Relaxed structures: Ni3In with Cu on 4 of 18 Ni sites and Zn on 2 of 6 In sites

The cell and atoms relaxed within their starting symmetry. The learned potential PET-MAD chose the sites of any additives.

The crystal (Cu4In4Ni14Zn2), relaxed in r2SCAN:
{"group": "C2/c", "cell": {"a": 9.906, "b": 8.894, "c": 6.723, "beta": 95.91}, "sites": [["Cu", "8f", 0.1618, 0.4114, 0.5837], ["In", "8f", 0.1625, 0.0875, 0.0811], ["Ni", "4e", 0, 0.1026, 0.75], ["Ni", "8f", 0.078, 0.3425, 0.9119], ["Ni", "8f", 0.0873, 0.1745, 0.4242], ["Ni", "8f", 0.2494, 0.167, 0.74], ["Zn", "4e", 0, 0.4103, 0.25]]}
